Relaxed structures from a DFT study of SiMe3(NEt2) adsorbed on Ru(0001), with a quarter layer of O in hcp hollows (2×2)

They can include metastable forms and reference structures, such as a clean host or a free molecule. Learned potentials proposed many of the starting structures, and made any amorphous part.

A slab (C7H19NO4Ru64Si), relaxed in r2SCAN+rVV10 with the first 32 atoms held:
96
Lattice="10.788 0 0 -5.394 9.3427 0 0 0 28" pbc="T T F"
Ru 0 1.557 5
Ru 2.697 1.557 5
Ru 5.394 1.557 5
Ru 8.091 1.557 5
Ru -1.349 3.893 5
Ru 1.349 3.893 5
Ru 4.045 3.893 5
Ru 6.743 3.893 5
Ru -2.697 6.229 5
Ru 0 6.229 5
Ru 2.697 6.229 5
Ru 5.394 6.229 5
Ru -4.045 8.564 5
Ru -1.349 8.564 5
Ru 1.349 8.564 5
Ru 4.045 8.564 5
Ru 1.349 0.779 7.126
Ru 4.045 0.779 7.126
Ru 6.743 0.779 7.126
Ru 9.44 0.779 7.126
Ru 0 3.114 7.126
Ru 2.697 3.114 7.126
Ru 5.394 3.114 7.126
Ru 8.091 3.114 7.126
Ru -1.349 5.45 7.126
Ru 1.349 5.45 7.126
Ru 4.045 5.45 7.126
Ru 6.743 5.45 7.126
Ru -2.697 7.786 7.126
Ru 0 7.786 7.126
Ru 2.697 7.786 7.126
Ru 5.394 7.786 7.126
Ru 0.009 1.553 9.214
Ru 5.4 1.554 9.214
Ru -2.691 6.226 9.214
Ru 2.704 6.225 9.215
Ru 2.701 1.525 9.276
Ru 8.094 1.528 9.268
Ru -1.32 3.906 9.269
Ru 1.324 3.909 9.27
Ru 4.075 3.905 9.276
Ru 6.716 3.909 9.269
Ru 0.005 6.197 9.27
Ru 5.398 6.199 9.277
Ru -4.018 8.577 9.277
Ru -1.373 8.579 9.264
Ru 1.378 8.576 9.271
Ru 4.022 8.577 9.272
Ru 9.352 0.749 11.347
Ru 2.695 3.111 11.288
Ru 8.09 3.115 11.263
Ru 0.001 7.785 11.262
Ru 5.394 7.787 11.303
Ru -2.682 7.87 11.347
Ru 1.439 0.729 11.367
Ru 3.98 0.725 11.352
Ru 6.827 0.731 11.364
Ru -0.012 3.209 11.351
Ru 5.402 3.204 11.358
Ru -1.265 5.403 11.365
Ru 1.27 5.415 11.36
Ru 4.128 5.4 11.359
Ru 6.673 5.397 11.357
Ru 2.685 7.871 11.358
O -0.006 1.565 12.484
O 5.403 1.562 12.501
O -2.692 6.23 12.504
O 2.707 6.223 12.503
H 2.206 2.87 13.244
H 5.057 8.429 13.202
H 6.401 7.277 13.743
H 3.681 0.352 13.978
C 5.491 7.809 14.027
H 3.749 2.581 14.141
C 2.725 2.94 14.233
H 4.73 7.084 14.325
H 2.735 3.995 14.51
H 9.559 1.441 14.698
H -2.443 8.296 14.712
C 3.133 0.022 14.873
N 1.839 0.696 14.937
C 1.881 2.125 15.208
H 0.859 2.506 15.184
Si -4.944 9.084 15.373
C 9.738 0.825 15.582
H 8.859 0.189 15.724
H -0.455 8.962 15.973
C 4.029 0.209 16.093
H 4.329 1.251 16.216
H 2.27 2.33 16.219
H 9.811 1.48 16.453
H -3.78 7.43 16.834
C -4.638 8.099 16.939
H -1.869 9.23 17.007
H 5.282 7.481 17.182
H -4.447 8.758 17.79

A slab (C7H19NO4Ru64Si), relaxed in r2SCAN+rVV10 with the first 32 atoms held:
96
Lattice="10.788 0 0 -5.394 9.3427 0 0 0 28" pbc="T T F"
Ru 0 1.557 5
Ru 2.697 1.557 5
Ru 5.394 1.557 5
Ru 8.091 1.557 5
Ru -1.349 3.893 5
Ru 1.349 3.893 5
Ru 4.045 3.893 5
Ru 6.743 3.893 5
Ru -2.697 6.229 5
Ru 0 6.229 5
Ru 2.697 6.229 5
Ru 5.394 6.229 5
Ru -4.045 8.564 5
Ru -1.349 8.564 5
Ru 1.349 8.564 5
Ru 4.045 8.564 5
Ru 1.349 0.779 7.126
Ru 4.045 0.779 7.126
Ru 6.743 0.779 7.126
Ru 9.44 0.779 7.126
Ru 0 3.114 7.126
Ru 2.697 3.114 7.126
Ru 5.394 3.114 7.126
Ru 8.091 3.114 7.126
Ru -1.349 5.45 7.126
Ru 1.349 5.45 7.126
Ru 4.045 5.45 7.126
Ru 6.743 5.45 7.126
Ru -2.697 7.786 7.126
Ru 0 7.786 7.126
Ru 2.697 7.786 7.126
Ru 5.394 7.786 7.126
Ru 0.008 1.555 9.212
Ru 5.401 1.554 9.216
Ru -2.691 6.225 9.215
Ru 2.705 6.224 9.214
Ru 2.705 1.527 9.27
Ru 8.095 1.529 9.274
Ru -1.321 3.903 9.27
Ru 1.324 3.908 9.263
Ru 4.074 3.902 9.279
Ru 6.717 3.906 9.278
Ru 0.006 6.201 9.268
Ru 5.399 6.197 9.275
Ru -4.017 8.572 9.272
Ru -1.374 8.58 9.27
Ru 1.377 8.577 9.271
Ru 4.021 8.578 9.267
Ru 2.684 3.117 11.294
Ru 8.094 3.115 11.284
Ru -0.001 3.213 11.344
Ru -1.265 5.409 11.35
Ru 1.273 5.416 11.348
Ru 0 7.789 11.264
Ru 5.393 7.786 11.266
Ru 1.433 0.72 11.35
Ru 3.975 0.731 11.361
Ru 6.825 0.727 11.365
Ru 9.365 0.729 11.352
Ru 5.396 3.2 11.367
Ru 4.133 5.406 11.364
Ru 6.666 5.409 11.367
Ru -2.698 7.873 11.367
Ru 2.699 7.877 11.362
O 0.01 1.56 12.476
O 5.404 1.55 12.504
O -2.684 6.22 12.503
O 2.704 6.231 12.498
H 2.355 3.262 13.236
H 8.83 2.615 13.613
H -0.12 5.916 13.912
H 1.864 1.831 14.184
C 2.146 2.873 14.326
H -2.089 4.244 14.329
H 4.218 2.348 14.527
H -0.007 0.51 14.617
C 8.827 3.184 14.557
H 2.192 5.323 14.585
N 1.06 3.602 14.877
C 3.485 2.972 15.041
C 0.202 5.965 14.958
H 7.954 2.853 15.128
H 3.868 3.993 15.06
C 1.353 5.004 15.206
H 0.532 6.987 15.159
Si -0.383 2.816 15.516
C -0.114 0.972 15.599
H -0.669 5.766 15.584
H 9.803 0.519 16.082
H 3.377 2.622 16.071
H 0.762 0.718 16.201
H 1.682 5.088 16.252
C -0.614 3.425 17.275
H -0.816 4.494 17.354
H -1.458 2.9 17.731
H 0.273 3.207 17.874

A slab (C7H19NO4Ru64Si), relaxed in r2SCAN+rVV10 with the first 32 atoms held:
96
Lattice="10.788 0 0 -5.394 9.3427 0 0 0 28" pbc="T T F"
Ru 0 1.557 5
Ru 2.697 1.557 5
Ru 5.394 1.557 5
Ru 8.091 1.557 5
Ru -1.349 3.893 5
Ru 1.349 3.893 5
Ru 4.045 3.893 5
Ru 6.743 3.893 5
Ru -2.697 6.229 5
Ru 0 6.229 5
Ru 2.697 6.229 5
Ru 5.394 6.229 5
Ru -4.045 8.564 5
Ru -1.349 8.564 5
Ru 1.349 8.564 5
Ru 4.045 8.564 5
Ru 1.349 0.779 7.126
Ru 4.045 0.779 7.126
Ru 6.743 0.779 7.126
Ru 9.44 0.779 7.126
Ru 0 3.114 7.126
Ru 2.697 3.114 7.126
Ru 5.394 3.114 7.126
Ru 8.091 3.114 7.126
Ru -1.349 5.45 7.126
Ru 1.349 5.45 7.126
Ru 4.045 5.45 7.126
Ru 6.743 5.45 7.126
Ru -2.697 7.786 7.126
Ru 0 7.786 7.126
Ru 2.697 7.786 7.126
Ru 5.394 7.786 7.126
Ru 0.008 1.554 9.216
Ru 5.4 1.553 9.214
Ru -2.69 6.225 9.216
Ru 2.704 6.224 9.212
Ru 2.701 1.526 9.276
Ru 8.097 1.529 9.27
Ru -1.32 3.904 9.274
Ru 1.324 3.905 9.27
Ru 4.074 3.902 9.271
Ru 6.717 3.907 9.268
Ru 0.003 6.197 9.271
Ru 5.4 6.199 9.271
Ru -4.017 8.574 9.278
Ru -1.375 8.58 9.27
Ru 1.377 8.576 9.265
Ru 4.023 8.579 9.268
Ru 2.697 3.114 11.268
Ru 8.091 3.115 11.265
Ru 0.008 7.786 11.288
Ru 5.392 7.784 11.274
Ru 2.702 7.88 11.343
Ru 1.434 0.73 11.369
Ru 3.969 0.741 11.361
Ru 6.831 0.739 11.353
Ru 9.366 0.739 11.358
Ru 0.001 3.2 11.367
Ru 5.393 3.2 11.366
Ru -1.271 5.394 11.361
Ru 1.275 5.397 11.355
Ru 4.132 5.398 11.354
Ru 6.666 5.403 11.364
Ru -2.7 7.871 11.364
O 0.005 1.549 12.505
O 5.405 1.548 12.505
O -2.693 6.219 12.499
O 2.703 6.232 12.474
H 0.203 7.629 13.195
H 4.419 7.919 13.748
H 7.946 0.857 14.194
H 0.559 9.085 14.185
H 0.455 5.562 14.263
C 0.296 8.037 14.302
H -1.788 8.548 14.322
H 2.855 4.997 14.466
H 4.573 6.518 14.818
H -1.491 6.882 14.806
C 4.389 7.591 14.798
N 1.328 7.319 14.945
C -1.106 7.899 14.877
C 1.012 5.902 15.151
C 7.983 0.616 15.262
C 2.202 4.978 15.338
H 5.213 8.092 15.317
H 1.833 3.958 15.464
Si 2.767 8.126 15.57
H 7.105 1.055 15.741
H 8.869 1.114 15.666
H -1.099 8.207 15.926
H 0.326 5.791 16.002
H 2.791 5.224 16.222
C 2.845 7.848 17.422
H 2.996 6.805 17.703
H 3.674 8.423 17.845
H 1.924 8.193 17.9

A slab (C7H19NO4Ru64Si), relaxed in r2SCAN+rVV10 with the first 32 atoms held:
96
Lattice="10.788 0 0 -5.394 9.3427 0 0 0 28" pbc="T T F"
Ru 0 1.557 5
Ru 2.697 1.557 5
Ru 5.394 1.557 5
Ru 8.091 1.557 5
Ru -1.349 3.893 5
Ru 1.349 3.893 5
Ru 4.045 3.893 5
Ru 6.743 3.893 5
Ru -2.697 6.229 5
Ru 0 6.229 5
Ru 2.697 6.229 5
Ru 5.394 6.229 5
Ru -4.045 8.564 5
Ru -1.349 8.564 5
Ru 1.349 8.564 5
Ru 4.045 8.564 5
Ru 1.349 0.779 7.126
Ru 4.045 0.779 7.126
Ru 6.743 0.779 7.126
Ru 9.44 0.779 7.126
Ru 0 3.114 7.126
Ru 2.697 3.114 7.126
Ru 5.394 3.114 7.126
Ru 8.091 3.114 7.126
Ru -1.349 5.45 7.126
Ru 1.349 5.45 7.126
Ru 4.045 5.45 7.126
Ru 6.743 5.45 7.126
Ru -2.697 7.786 7.126
Ru 0 7.786 7.126
Ru 2.697 7.786 7.126
Ru 5.394 7.786 7.126
Ru 0.007 1.554 9.216
Ru 5.402 1.552 9.213
Ru -2.689 6.225 9.216
Ru 2.703 6.224 9.214
Ru 2.7 1.529 9.272
Ru 8.097 1.529 9.273
Ru -1.321 3.904 9.279
Ru 1.322 3.909 9.272
Ru 4.073 3.904 9.27
Ru 6.719 3.907 9.268
Ru 0.004 6.199 9.276
Ru 5.399 6.198 9.271
Ru -4.016 8.575 9.273
Ru -1.377 8.577 9.265
Ru 1.378 8.574 9.267
Ru 4.021 8.577 9.267
Ru 3.964 0.74 11.349
Ru 6.838 0.728 11.35
Ru 2.697 3.116 11.267
Ru 8.088 3.115 11.277
Ru 0.006 7.796 11.29
Ru 5.395 7.785 11.265
Ru 1.434 0.731 11.366
Ru 9.37 0.733 11.358
Ru 0.002 3.203 11.367
Ru 5.39 3.203 11.354
Ru -1.267 5.4 11.366
Ru 1.275 5.401 11.362
Ru 4.132 5.398 11.364
Ru 6.665 5.409 11.362
Ru -2.704 7.87 11.36
Ru 2.708 7.868 11.353
O 5.405 1.545 12.478
O 0.009 1.555 12.5
O -2.695 6.224 12.504
O 2.707 6.217 12.501
H 0.26 8.02 13.199
H 7.575 2.304 13.761
H 8.992 0.319 14.107
H -0.935 8.873 14.224
C -0.027 8.28 14.318
H 3.973 1.843 14.399
H 2.339 7.526 14.39
H -1.167 6.466 14.451
H 6.653 3.562 14.592
C 7.223 2.641 14.745
H 0.531 6.252 14.887
N 1.014 9.051 14.883
C -0.319 6.931 14.956
C 2.257 8.316 15.143
C 3.513 9.166 15.077
H 4.389 8.526 15.201
H 8.104 2.883 15.344
C 4.334 1.761 15.424
Si 6.144 1.322 15.547
H 8.947 0.591 15.851
H 4.194 2.737 15.9
H 3.704 1.047 15.96
H -0.568 7.072 16.012
H 2.205 7.812 16.119
C 6.558 1.25 17.376
H 7.578 0.92 17.578
H 6.444 2.243 17.82
H 5.878 0.573 17.898

The free adsorbate (C7H19NSi), relaxed in r2SCAN+rVV10:
28
C7H19NSi
Si -1.086 -0.67 0.113
C -0.877 -1.802 1.595
H -0.754 -1.229 2.517
H -0.003 -2.449 1.489
H -1.747 -2.452 1.718
C -2.557 0.446 0.397
H -2.443 1.066 1.289
H -2.749 1.106 -0.452
H -3.449 -0.169 0.539
C -1.413 -1.753 -1.38
H -0.561 -2.397 -1.61
H -1.614 -1.147 -2.267
H -2.275 -2.404 -1.214
C 0.99 2.401 -1.295
C 0.383 1.742 -0.061
N 0.328 0.292 -0.134
C 1.608 -0.389 -0.268
C 2.557 -0.177 0.908
H 0.935 3.488 -1.207
H 2.042 2.138 -1.422
H 0.455 2.098 -2.197
H 0.94 2.074 0.828
H -0.635 2.111 0.07
H 1.412 -1.46 -0.375
H 2.11 -0.09 -1.198
H 2.85 0.87 1.003
H 2.083 -0.481 1.843
H 3.468 -0.762 0.774

A slab (C7H19NO4Ru64Si), relaxed in rev-vdW-DF2 with the first 32 atoms held:
96
Lattice="10.8452 0 0 -5.4226 9.3922 0 0 0 28.1484" pbc="T T F"
Ru 0 1.565 5.027
Ru 2.711 1.565 5.027
Ru 5.423 1.565 5.027
Ru 8.134 1.565 5.027
Ru -1.356 3.914 5.027
Ru 1.356 3.914 5.027
Ru 4.066 3.914 5.027
Ru 6.779 3.914 5.027
Ru -2.711 6.262 5.027
Ru 0 6.262 5.027
Ru 2.711 6.262 5.027
Ru 5.423 6.262 5.027
Ru -4.066 8.609 5.027
Ru -1.356 8.609 5.027
Ru 1.356 8.609 5.027
Ru 4.066 8.609 5.027
Ru 1.356 0.783 7.164
Ru 4.066 0.783 7.164
Ru 6.779 0.783 7.164
Ru 9.49 0.783 7.164
Ru 0 3.131 7.164
Ru 2.711 3.131 7.164
Ru 5.423 3.131 7.164
Ru 8.134 3.131 7.164
Ru -1.356 5.479 7.164
Ru 1.356 5.479 7.164
Ru 4.066 5.479 7.164
Ru 6.779 5.479 7.164
Ru -2.711 7.827 7.164
Ru 0 7.827 7.164
Ru 2.711 7.827 7.164
Ru 5.423 7.827 7.164
Ru 2.714 1.535 9.322
Ru 8.136 1.538 9.315
Ru 0.008 1.562 9.264
Ru 5.428 1.562 9.265
Ru -1.329 3.926 9.317
Ru 1.332 3.929 9.318
Ru 4.094 3.926 9.323
Ru 6.753 3.929 9.316
Ru 0.005 6.233 9.317
Ru 5.426 6.234 9.323
Ru -2.706 6.258 9.265
Ru 2.718 6.258 9.265
Ru -4.042 8.622 9.324
Ru -1.379 8.624 9.312
Ru 1.383 8.621 9.318
Ru 4.044 8.622 9.319
Ru 2.709 3.129 11.346
Ru 8.133 3.132 11.325
Ru 0 7.827 11.324
Ru 1.443 0.735 11.424
Ru 4.002 0.732 11.412
Ru 6.86 0.737 11.424
Ru 9.405 0.755 11.407
Ru -0.011 3.223 11.413
Ru 5.429 3.217 11.418
Ru -1.274 5.434 11.425
Ru 1.279 5.445 11.421
Ru 4.147 5.429 11.418
Ru 6.71 5.428 11.416
Ru 5.423 7.828 11.363
Ru -2.698 7.91 11.406
Ru 2.698 7.91 11.418
O -0.004 1.573 12.553
O 5.429 1.569 12.568
O -2.708 6.264 12.571
O 2.722 6.255 12.571
H 5.15 8.479 13.28
H 2.343 2.778 13.365
H 6.429 7.276 13.893
H 3.677 0.347 14.119
C 5.518 7.84 14.135
H 3.808 2.603 14.4
C 2.758 2.922 14.402
H 4.715 7.138 14.403
H 2.706 3.994 14.636
H 9.6 1.442 14.79
H -2.482 8.32 14.837
C 3.127 0 15.017
N 1.832 0.679 15.095
H 0.846 2.505 15.287
C 1.872 2.116 15.352
Si -5.001 9.116 15.501
C 9.762 0.823 15.685
H 8.871 0.188 15.816
H -0.467 8.978 16.098
C 4.029 0.161 16.242
H 4.316 1.21 16.403
H 2.226 2.334 16.385
H 9.829 1.484 16.562
H -3.869 7.438 16.984
C 6.115 8.117 17.076
H -1.889 9.19 17.156
H 5.23 7.502 17.302
H -4.55 8.779 17.937

A slab (C7H19NO4Ru64Si), relaxed in vdW-DF2 with the first 32 atoms held:
96
Lattice="11.1785 0 0 -5.5893 9.6809 0 0 0 29.0136" pbc="T T F"
Ru 0 1.613 5.181
Ru 2.795 1.613 5.181
Ru 5.589 1.613 5.181
Ru 8.384 1.613 5.181
Ru -1.398 4.034 5.181
Ru 1.398 4.034 5.181
Ru 4.191 4.034 5.181
Ru 6.987 4.034 5.181
Ru -2.795 6.455 5.181
Ru 0 6.455 5.181
Ru 2.795 6.455 5.181
Ru 5.589 6.455 5.181
Ru -4.191 8.874 5.181
Ru -1.398 8.874 5.181
Ru 1.398 8.874 5.181
Ru 4.191 8.874 5.181
Ru 1.398 0.807 7.384
Ru 4.191 0.807 7.384
Ru 6.987 0.807 7.384
Ru 9.782 0.807 7.384
Ru 0 3.227 7.384
Ru 2.795 3.227 7.384
Ru 5.589 3.227 7.384
Ru 8.384 3.227 7.384
Ru -1.398 5.647 7.384
Ru 1.398 5.647 7.384
Ru 4.191 5.647 7.384
Ru 6.987 5.647 7.384
Ru -2.795 8.068 7.384
Ru 0 8.068 7.384
Ru 2.795 8.068 7.384
Ru 5.589 8.068 7.384
Ru 0.006 1.611 9.542
Ru 5.595 1.611 9.542
Ru -2.789 6.451 9.542
Ru 2.801 6.451 9.543
Ru 2.798 1.579 9.611
Ru 8.386 1.58 9.607
Ru -1.366 4.049 9.608
Ru 4.223 4.048 9.613
Ru 1.368 4.052 9.607
Ru 6.955 4.052 9.606
Ru 0.005 6.419 9.609
Ru 5.593 6.419 9.612
Ru -4.161 8.89 9.611
Ru -1.426 8.891 9.6
Ru 1.43 8.888 9.609
Ru 4.162 8.891 9.608
Ru 2.791 3.226 11.68
Ru 8.382 3.228 11.667
Ru 0 8.068 11.666
Ru 5.588 8.069 11.683
Ru 4.111 0.749 11.767
Ru 1.499 0.751 11.778
Ru 7.082 0.752 11.783
Ru 9.685 0.764 11.769
Ru -0.008 3.334 11.772
Ru 5.593 3.329 11.777
Ru -1.302 5.594 11.783
Ru 1.307 5.603 11.779
Ru 4.289 5.59 11.777
Ru 6.902 5.592 11.776
Ru -2.786 8.167 11.765
Ru 2.787 8.169 11.778
O 0.002 1.615 12.895
O 5.593 1.614 12.911
O 2.807 6.448 12.911
O -2.793 6.459 12.912
H 5.63 8.507 13.966
H 2.522 2.902 14.056
H 3.812 0.379 14.723
H 6.661 7.381 14.885
H 3.989 2.647 15.025
C 5.818 8.072 14.964
C 2.951 2.979 15.07
H 10.141 1.527 15.221
H 4.93 7.497 15.242
H -2.562 8.624 15.33
H 2.938 4.034 15.357
C -2.331 9.663 15.583
N 1.975 0.714 15.725
C 2.096 2.154 16.054
H 1.092 2.579 16.075
C 10.202 0.971 16.159
Si -5.068 9.501 16.184
H 9.289 0.373 16.253
H -0.511 9.089 16.615
C 4.186 0.007 16.818
H -0.97 1.686 16.986
H 4.518 1.02 17.055
H 2.519 2.298 17.061
H -1.901 9.277 17.699
H -4.094 7.99 17.949
C -4.908 8.719 17.91
H 5.348 8.2 18.19
H -4.711 9.48 18.671
